Relaxed structures: amorphous Hf54Sc25La21 oxide

A learned potential made each cell by melting and quenching, and DFT then relaxed it at 0 K.

A cell of the glass, with its volume free (Hf19La7O62Sc9), relaxed in r2SCAN+rVV10:
97
Lattice="10.8312 0 0 0 10.8312 0 0 0 10.8312" pbc="T T T"
Hf 2.608 2.945 0
O 7.651 1.527 0.063
O 9.692 10.222 0.225
Hf 0.938 10.675 0.259
Sc 9.596 8.177 0.498
Hf 4.485 5.563 0.663
O 1.054 3.879 1.048
O 6.234 4.482 1
O 8.975 4.493 1.032
La 5.587 8.996 0.955
O 3.047 9.872 1.016
Hf 6.232 2.403 1.135
O 2.743 6.743 1.219
O 7.683 8.119 1.285
O 0.783 8.726 1.276
O 2.985 2.128 1.788
O 10.267 6.611 1.776
O 5.351 0.779 1.934
O 0.988 0.579 2.058
La 9.504 1.238 2.103
O 5.196 6.921 2.156
O 3.799 4.521 2.287
Hf 10.414 4.617 2.429
Hf 3.305 0.28 2.526
O 7.377 2.372 2.767
La 7.463 6.382 2.767
Hf 1.06 7.405 2.908
O 8.28 10.382 2.96
Sc 2.268 3.474 3.176
O 1.274 5.44 3.278
O 4.951 9.756 3.366
O 0.147 2.925 3.53
Sc 6.571 0.335 3.653
Hf 4.054 6.04 3.707
O 9.014 4.929 3.883
O 2.778 7.594 4.086
O 5.806 4.826 4.235
O 2.523 10.149 4.182
O 3.303 2.019 4.349
O 10.612 7.654 4.417
Sc 7.73 3.265 4.568
O 8.672 1.536 4.816
O 3.19 4.559 4.912
O 5.165 7.266 4.921
O 5.97 1.754 5.025
O 7.918 7.047 4.955
Hf 4.076 8.96 5.03
La 9.189 9.651 4.994
O 0.273 0.316 5.219
Sc 10.416 2.22 5.425
Hf 4.792 3.338 5.374
O 6.884 10.05 5.441
Hf 2.252 0.753 5.596
Hf 9.601 6.091 5.694
O 9.422 3.922 6.057
Sc 6.388 6.098 6.11
O 4.123 10.745 6.181
O 6.687 3.877 6.288
O 1.363 2.524 6.488
Sc 6.059 0.432 6.671
O 0.499 6.008 6.836
O 9.577 8.108 6.896
O 3.457 8.481 7.108
O 4.161 2.815 7.216
O 4.608 5.632 7.152
La 2.412 4.731 7.284
O 8.216 5.841 7.275
O 1.77 0.112 7.457
O 6.289 7.744 7.534
La 1.016 8.193 7.555
O 9.73 1.69 7.748
Hf 8.238 3.536 7.671
O 7.229 1.703 8.041
Hf 8.137 7.786 8.234
Hf 0.858 1.724 8.38
Hf 4.55 7.183 8.444
Sc 3.443 10.274 8.48
O 5.127 0.454 8.578
Hf 5.377 2.481 8.772
O 8.198 9.737 8.784
O 6.605 4.036 9.002
O 2.544 6.741 8.965
O 1.376 3.522 9.079
O 9.145 4.097 9.293
Hf 8.751 0.692 9.418
O 1.623 9.586 9.458
O 4.119 8.754 9.791
O 2.3 1.172 9.877
O 8.614 6.832 9.921
O 0.266 7.524 9.874
O 10.602 1.353 10.118
O 3.583 4.514 10.057
La 0.029 5.249 10.106
O 5.626 6.617 10.149
Sc 7.6 5.089 10.367
O 4.709 2.336 10.608
Hf 2.228 8.031 10.628

A cell of the glass, with its volume free (Hf19La8O62Sc8), relaxed in r2SCAN+rVV10:
97
Lattice="10.7957 0 0 0 10.7957 0 0 0 10.7957" pbc="T T T"
Hf 1.949 2.426 0.028
Hf 4.886 7.353 0.138
O 2.177 9.39 0.058
O 10.137 3.965 0.168
O 10.343 9.065 0.469
O 7.262 4.619 0.571
Sc 8.3 8.648 0.66
Hf 6.747 0.845 0.942
O 4.631 5.434 0.903
O 0.764 6.553 0.851
O 5.156 10.305 0.969
O 8.481 1.874 1.103
O 2.523 0.773 1.386
O 2.138 3.857 1.388
Hf 2.637 5.813 1.407
O 6.505 7.582 1.378
O 8.915 6.721 1.536
Hf 0.878 10.253 1.494
O 3.932 7.787 1.947
O 5.595 2.014 2.155
Hf 7.138 5.685 2.295
O 7.457 10.001 2.256
La 10.141 2.903 2.445
Sc 5.457 9.048 2.573
O 10.371 0.451 2.65
O 1.293 8.934 2.921
O 8.232 4.095 3.106
La 10.534 7.113 3.149
O 2.228 5.987 3.353
La 3.521 1.576 3.481
Sc 6.602 2.862 3.656
O 5.817 4.952 3.654
Hf 8.78 10.609 3.7
O 4.194 10.137 3.818
O 8.076 1.621 3.93
O 1.259 2.562 3.956
O 10.601 4.855 4.018
O 8.204 6.464 4.025
La 2.931 8.049 4.447
O 9.244 8.742 4.439
O 5.797 8.313 4.464
Hf 1.754 4.523 4.806
O 5.403 1.449 5.019
O 3.686 3.8 4.972
Hf 8.783 4.725 5.174
O 9.838 0.418 5.357
Hf 7.56 7.888 5.359
O 7.39 10.116 5.403
O 7.075 3.601 5.567
Hf 5.365 10.292 5.569
Hf 0.595 1.64 5.679
Hf 5.327 4.8 5.741
O 2.409 0.694 5.767
O 1.6 6.178 5.919
O 0.807 8.763 5.947
O 9.7 2.995 5.969
O 4.343 6.464 6.241
O 7.155 5.974 6.266
O 1.495 3.305 6.495
O 3.846 9.182 6.491
La 7.795 1.612 6.583
O 9.915 5.564 6.619
Sc 9.812 9.668 6.586
O 8.976 7.83 6.99
Hf 0.336 7.131 7.129
O 6.386 8.277 7.336
Sc 1.941 9.923 7.317
La 3.514 2.163 7.415
O 5.75 0.355 7.462
O 0.393 0.631 7.527
O 5.107 3.853 7.557
Hf 4.325 7.675 7.786
O 8.538 10.49 7.922
La 10.723 3.891 8.148
O 2.283 7.837 8.123
Hf 7.587 6.564 8.219
O 0.187 9.093 8.527
O 2.994 0.165 8.615
Sc 6.74 9.87 8.61
O 9.21 2.135 8.81
O 8.376 4.858 8.991
O 0.132 6.317 9.037
O 2.036 3.38 9.124
O 5.641 6.418 9.108
Sc 10.071 0.222 9.219
O 4.804 8.958 9.532
O 8.321 7.505 9.802
La 5.157 3.971 9.991
Hf 1.199 7.859 10.005
O 6.585 2.09 10.094
O 3.858 1.926 10.309
Hf 8.339 3.128 10.332
O 2.98 6.81 10.355
O 7.61 10.234 10.408
Hf 3.664 10.643 10.466
Sc 9.607 5.909 10.646
O 0.416 1.086 10.715

A cell of the glass, with its volume free (Hf19La7O62Sc9), relaxed in r2SCAN+rVV10:
97
Lattice="10.8517 0 0 0 10.8517 0 0 0 10.8517" pbc="T T T"
Hf 1.551 4.541 0.014
O 1.809 0.524 0.148
Hf 7.6 2.359 0.154
Sc 10.696 1.044 0.286
O 7.655 4.47 0.332
O 5.234 6.313 0.258
O 2.2 6.429 0.356
La 0.339 8.001 0.551
O 8.354 0.427 1.063
Hf 9.464 4.75 1.299
O 4.174 0.445 1.483
Hf 4.033 2.583 1.522
O 9.269 2.675 1.489
O 2.676 8.952 1.456
Sc 6.193 0.176 1.568
O 6.126 2.347 1.614
O 9.432 6.808 1.586
O 5.887 8.952 1.748
O 0.65 4.486 1.938
O 10.837 0.248 2.203
La 3.568 6.828 2.214
O 4.311 4.374 2.339
O 2.449 2.314 2.729
La 2.222 10.754 2.849
Hf 9.12 1 2.934
O 8.678 4.979 3.222
O 0.622 7.502 3.196
O 7.197 10.782 3.289
La 6.238 4.141 3.569
Hf 9.627 6.815 3.606
Hf 1.499 3.825 3.716
Hf 6.26 8.803 3.762
O 5.507 6.873 3.887
O 8.232 8.191 3.949
O 7.986 2.375 4.092
O 10.719 2.555 4.081
O 2.547 5.572 4.059
O 5.214 1.886 4.235
O 4.623 9.831 4.245
O 2.957 7.987 4.539
O 9.388 0.062 4.76
O 10.829 5.225 4.789
Hf 9.26 3.793 4.939
Sc 6.855 0.914 5.055
Hf 1.304 7.024 5.185
O 2.519 0.369 5.25
Sc 4.213 6.321 5.374
O 2.458 3.094 5.452
O 10.243 7.69 5.491
O 7.538 4.659 5.6
O 6.869 9.658 5.679
Hf 3.997 1.752 5.775
O 4.792 4.421 5.756
Hf 8.924 9.188 5.757
Hf 3.443 9.472 5.89
La 0.342 1.212 6.219
O 9.477 2.795 6.615
O 2.541 6.057 6.599
O 6.201 2.057 6.67
O 4.635 7.931 6.743
O 1.705 8.642 6.719
O 4.63 10.795 6.946
Sc 6.369 4.053 7.038
O 8.012 8.04 7.222
O 9.909 10.158 7.24
Hf 2.841 4.153 7.304
O 3.87 2.442 7.731
O 1.218 2.961 7.702
Hf 6.219 8.846 7.663
O 1.474 0.327 8.115
O 7.037 10.582 8.206
O 4.738 4.995 8.323
Hf 0.547 9.382 8.347
O 7.88 5.098 8.483
Hf 5.595 1.198 8.558
La 9.994 3.676 8.662
Sc 8.608 7.077 8.826
La 3.323 6.99 8.927
O 6.373 7.092 8.941
O 10.515 7.623 8.944
O 2.018 5.029 8.953
Sc 2.23 1.791 9.25
O 6.339 3.023 9.335
O 3.975 0.79 9.604
O 4.856 9.033 9.631
O 9.033 1.721 9.68
Hf 6.197 5.135 9.735
O 2.079 8.839 9.661
Sc 8.384 10.515 9.795
O 10.394 10.125 10.115
O 8.045 8.553 10.191
O 0.632 2.742 10.293
O 6.504 0.644 10.409
O 10.441 5.239 10.455
Hf 3.328 10.083 10.697
O 3.189 3.287 10.762
Sc 6.193 8.07 10.801

A cell of the glass, with its volume free (Hf19La7O62Sc9), relaxed in r2SCAN+rVV10:
97
Lattice="10.8382 0 0 0 10.8382 0 0 0 10.8382" pbc="T T T"
O 5.655 4.348 0.055
Hf 0.402 10.265 0.417
Sc 10.368 7.146 0.713
La 6.983 2.13 0.769
O 2.952 2.788 0.911
O 10.654 3.637 0.861
Sc 3.49 0.756 0.999
O 5.884 7.089 1.018
O 4.789 9.615 1.046
Hf 1.754 4.506 1.086
O 9.782 0.586 1.307
O 7.897 8.68 1.443
O 8.825 5.816 1.581
Hf 3.879 7.706 1.565
O 3.192 5.793 1.726
O 2.201 8.744 1.706
O 1.539 0.544 1.753
O 10.511 8.981 1.842
Sc 0.062 1.967 2.261
O 0.572 6.075 2.265
O 7.239 0.454 2.524
Hf 7.446 6.996 2.553
O 4.288 1.138 2.726
Sc 8.818 9.992 2.7
O 6.665 3.122 2.787
O 1.265 3.624 2.961
Hf 10 4.916 3.079
O 9.438 2.962 3.297
Sc 1.194 9.483 3.347
O 4.309 7.813 3.498
La 5.264 10.167 3.568
O 6.136 5.953 3.665
Sc 7.846 1.956 3.91
O 0.39 0.738 3.985
La 2.401 5.917 4.025
O 8.937 6.448 3.984
O 7.052 8.479 4.043
La 2.69 1.869 4.18
Sc 5.779 4.09 4.194
O 10.067 9.178 4.402
O 3.785 4.067 4.455
O 2.84 10.161 4.46
O 8.32 0.141 4.793
O 1.433 7.935 4.865
O 0.102 5.228 4.991
Sc 10.279 7.324 5.212
Hf 5.636 7.151 5.283
O 7.215 3.095 5.373
Hf 10.205 0.157 5.581
O 4.485 1.596 5.836
O 5.108 9.145 5.815
O 3.723 6.929 5.983
Hf 2.966 8.917 6.028
Sc 7.454 9.512 6.046
O 5.797 5.133 6.126
O 1.685 2.827 6.249
O 10.001 1.934 6.546
O 7.263 7.528 6.576
Hf 0.072 3.983 6.677
O 0.957 10.194 6.689
La 3.684 4.073 6.808
O 6.842 0.158 7.149
Hf 7.147 4.017 7.128
O 9.215 9.87 7.181
O 9.034 4.825 7.317
O 10.092 7.423 7.272
O 1.552 5.28 7.418
Hf 5.044 0.863 7.554
O 3.36 10.373 7.552
O 6.194 2.584 8.076
O 2.077 8.153 8.132
La 1.513 1.347 8.18
Hf 8.305 6.774 8.208
Hf 0.058 9.053 8.155
O 3.628 2.257 8.425
La 8.537 1.055 8.53
O 0.094 3.281 8.634
O 6.875 5.415 8.6
O 4.187 5.291 8.819
Hf 2.276 6.122 9.076
O 5.278 9.918 9.184
O 10.656 0.073 9.283
Hf 3.453 9.305 9.316
O 7.028 7.777 9.505
O 9.33 6.209 9.844
O 8.391 3.05 9.893
O 2.31 4.228 9.938
Hf 9.88 4.273 9.974
Hf 5.653 6.127 10.024
Hf 4.124 3.288 10.147
O 0.057 8.534 10.106
O 3.789 7.421 10.157
O 2.32 10.642 10.199
O 7.586 0.04 10.355
O 0.924 6.009 10.565
O 4.96 1.532 10.658
Hf 6.547 9.303 10.766

A cell of the glass, with its volume free (Hf19La7O62Sc9), relaxed in r2SCAN+rVV10:
97
Lattice="10.9139 0 0 0 10.9139 0 0 0 10.9139" pbc="T T T"
O 9.036 3.692 0.007
Hf 3.306 4.85 0.075
O 4.145 6.859 0.078
Hf 2.063 1.673 0.278
Sc 9.395 0.499 0.423
Hf 3.566 8.775 0.538
O 2.958 10.784 0.674
Hf 7.13 3.852 0.834
O 7.632 10.284 0.793
O 5.331 4.75 1.013
O 3.362 3.011 1.097
Hf 5.916 6.708 1.073
O 0.313 1.151 1.151
O 5.388 8.791 1.417
O 6.948 1.981 1.46
O 7.692 7.654 1.748
O 0.036 4.596 1.842
O 2.913 5.388 2.19
O 7.946 4.859 2.349
O 2.585 8.282 2.289
La 0.425 6.849 2.447
Hf 6.968 9.497 2.578
La 1.421 10.512 2.661
O 10.545 8.997 2.867
Hf 3.439 3.561 3.13
O 5.639 6.61 3.073
O 2.364 1.778 3.178
O 8.203 0.116 3.329
Sc 9.686 4.083 3.344
Hf 3.642 6.885 3.447
Hf 6.7 1.627 3.525
O 5.254 2.981 3.51
O 5.526 10.778 3.526
Sc 7.729 6.494 3.556
O 9.695 5.946 4.101
O 7.868 8.499 4.178
O 10.902 0.402 4.436
O 8.156 2.871 4.36
O 1.815 6.657 4.5
Hf 9.521 9.707 4.468
O 10.812 3.048 4.627
O 4.034 5.308 4.727
O 2.29 3.655 4.824
O 2.593 10.562 4.795
O 4.369 8.026 5.01
Hf 1.65 1.764 5.123
O 7.087 5.699 5.345
Hf 4.51 10.911 5.429
Sc 9.62 1.757 5.474
O 6.169 1.468 5.564
O 10.45 8.578 5.801
Sc 7.06 3.736 6.028
Hf 5.212 6.408 5.979
La 1.995 8.524 6.006
Hf 2.23 5.25 6.13
O 3.509 1.621 6.25
O 8.843 10.809 6.165
O 6.039 9.914 6.326
La 9.463 6.56 6.621
O 0.348 1.542 6.828
O 8.298 2.321 7.022
O 5.343 4.265 6.951
O 3.449 6.527 7.017
Hf 7.15 0.482 7.13
O 0.784 6.288 7.177
O 3.692 9.939 7.282
O 2.346 3.678 7.473
O 7.863 4.765 7.751
O 6.016 7.078 7.771
Hf 4.189 2.775 7.911
Sc 5.457 8.992 8.027
O 1.246 9.261 8.005
O 5.79 1.502 8.213
La 10.192 10.352 8.171
Sc 0.963 2.657 8.421
O 9.766 7.882 8.48
O 10.402 3.985 8.741
O 7.107 9.998 8.713
Sc 6.12 5.235 8.823
Hf 8.551 3.177 8.922
Hf 2.652 10.354 9.02
Sc 0.784 7.381 9.219
O 4.285 4.327 9.329
O 1.09 0.784 9.389
O 3.452 1.498 9.402
O 8.738 1.214 9.511
O 6.72 3.38 9.79
O 4.532 9.661 9.764
O 2.034 8.695 10.185
O 1.477 3.413 10.341
O 1.68 5.871 10.282
La 5.987 0.67 10.398
O 7.064 6.117 10.424
La 8.491 8.175 10.431
O 10.057 9.86 10.474
Hf 10.823 4.72 10.759
O 10.333 6.689 10.876

A cell of the glass, with its volume free (Hf19La8O62Sc8), relaxed in r2SCAN+rVV10:
97
Lattice="10.8271 0 0 0 10.8271 0 0 0 10.8271" pbc="T T T"
O 8.128 6.261 0.329
O 1.999 8.827 0.311
O 9.822 8.912 0.394
Hf 8.446 2.636 0.545
O 7.322 0.843 0.685
O 10.609 1.753 0.728
O 6.728 3.452 0.982
O 2.814 4.719 0.976
Hf 7.938 8.075 1.065
La 3.112 10.807 1.137
Hf 4.612 3.341 1.239
Hf 1.192 3.587 1.442
Sc 9.804 10.742 1.365
O 9.853 4.24 1.492
Hf 0.492 7.984 1.608
Hf 3.797 6.594 1.685
O 4.247 8.618 1.781
O 2.665 2.3 1.997
O 5.062 5.062 2.233
O 5.004 1.532 2.311
O 8.184 9.825 2.299
O 0.545 9.917 2.328
O 1.947 6.93 2.428
O 8.85 1.511 2.45
O 6.796 7.487 2.634
Hf 6.849 0.704 2.678
O 9.802 7.146 2.676
O 1.089 4.642 3.171
Hf 9.9 5.161 3.328
O 3.083 10.464 3.641
Hf 6.076 5.987 3.769
O 4.115 6.864 3.781
Sc 4.443 8.995 3.921
Sc 3.248 1.678 3.954
O 7.993 5.304 4.012
O 6.076 10.265 4.111
O 0.987 1.486 4.343
Sc 9.695 1.46 4.271
O 7.162 1.898 4.287
Hf 2.022 6.252 4.392
La 8.175 8.608 4.406
Sc 1.119 10.212 4.384
O 9.667 3.437 4.457
O 9.921 10.329 4.719
O 3.078 3.404 4.826
O 5.792 4.347 4.931
O 1.583 8.134 4.916
O 0.135 5.762 5.164
Hf 7.722 3.649 5.293
O 6.293 7.14 5.444
O 4.571 1.448 5.782
O 3.133 5.703 5.943
Hf 6.551 0.728 6.02
O 4.075 8.687 6.024
La 1.007 3.446 6.064
O 8.634 1.56 6.216
Hf 4.51 3.521 6.295
O 9.15 7.792 6.295
O 7.527 9.824 6.312
O 1.46 10.422 6.397
O 8.857 4.49 6.787
Hf 4.75 6.801 6.774
O 6.597 2.833 6.891
Hf 2.218 8.621 6.879
Hf 10.103 6.198 7.08
La 9.866 10.526 7.162
O 2.929 3.057 7.572
O 5.003 4.974 7.699
Sc 7.74 8.119 7.714
O 10.644 2.17 7.798
O 0.453 7.984 7.788
O 0.727 5.1 7.86
O 6.02 0.417 7.976
Sc 8.632 2.784 7.972
O 3.222 7.191 8.141
La 3.683 0.865 8.276
O 5.966 7.41 8.305
O 8.872 6.526 8.653
O 2.489 9.604 8.69
O 8.357 9.623 8.787
La 2.743 4.934 9.195
O 8.471 1.464 9.492
O 0.045 10.661 9.471
Hf 0.692 8.792 9.621
Hf 0.49 1.815 9.671
O 8.593 3.929 9.728
La 6.44 5.188 9.695
Hf 6.958 10.79 9.721
La 4.417 8.492 9.825
O 2.332 1.421 10.087
O 4.637 3.493 10.136
O 4.824 0.007 10.253
O 0.739 3.842 10.278
Sc 9.795 5.505 10.277
O 4.533 6.378 10.647
O 0.429 6.883 10.646
O 6.7 8.941 10.668
